Relaxed point defects in Sc3V11C12 (C2/m)

Each is one defect in a periodic cell, named by the atoms that it adds and removes. Nearby atoms may have rearranged, and its site needn't be the most stable one. Unless it was free, the lattice is the bulk crystal's, which may come from another functional.

One interstitial H atom (C36HSc9V33), relaxed in r2SCAN with the lattice free:
79
Lattice="9.561 0 -0.0192 14.3415 6.2301 -0.0287 -1.9394 0 13.4179" pbc="T T T"
Sc 4.788 2.067 -0.004
C 9.569 2.067 -0.012
Sc 9.569 4.143 -0.013
C 14.35 4.143 -0.022
Sc 14.352 6.22 -0.024
C 19.132 6.22 -0.031
C 6.764 2.066 1.047
V 11.513 2.066 1.042
C 11.545 4.144 1.037
V 16.293 4.144 1.032
C 16.325 6.22 1.028
V 21.077 6.22 1.026
V 8.658 2.068 1.73
V 13.438 4.142 1.72
V 18.22 6.22 1.708
C 13.376 2.067 1.909
C 18.156 4.143 1.899
C 22.936 6.22 1.892
V 5.534 2.067 2.824
V 10.315 4.143 2.814
V 15.095 6.22 2.806
C 20.008 6.22 2.843
C 10.447 2.067 2.86
C 15.228 4.143 2.85
Sc 17.211 4.144 3.85
Sc 21.99 6.22 3.847
Sc 12.431 2.066 3.859
C 4.874 2.067 4.812
V 9.742 2.065 4.82
C 9.654 4.143 4.803
V 14.523 4.145 4.81
C 14.434 6.22 4.793
V 19.3 6.22 4.805
C 11.448 2.07 5.8
C 16.228 4.14 5.791
C 21.006 6.22 5.788
V 6.665 2.064 5.875
V 11.446 4.146 5.866
V 16.235 6.22 5.852
V 3.82 2.08 6.7
C 8.602 2.064 6.696
V 8.601 4.13 6.69
C 13.382 4.146 6.686
V 13.384 6.22 6.69
C 18.157 6.22 6.656
V 10.539 2.063 7.521
V 15.32 4.147 7.511
V 20.071 6.22 7.511
C 5.753 2.068 7.592
C 10.534 4.143 7.582
C 15.323 6.22 7.569
V 7.461 2.064 8.575
C 12.332 2.066 8.582
V 12.241 4.147 8.566
C 17.113 4.145 8.572
V 17.037 6.22 8.55
C 21.899 6.22 8.561
H 19.055 6.22 9.382
Sc 4.77 2.13 9.529
Sc 9.55 4.08 9.519
Sc 14.339 6.22 9.507
C 6.748 2.062 10.53
C 11.528 4.149 10.52
C 16.309 6.22 10.521
V 21.238 6.22 10.545
V 11.663 2.066 10.569
V 16.444 4.144 10.56
C 3.825 2.061 11.481
C 8.606 4.149 11.471
C 13.385 6.22 11.458
V 8.543 2.072 11.662
V 13.324 4.138 11.652
V 18.095 6.22 11.652
V 5.686 2.062 12.349
C 10.432 2.067 12.348
V 10.467 4.149 12.34
C 15.213 4.143 12.339
V 15.241 6.22 12.325
C 19.995 6.22 12.342
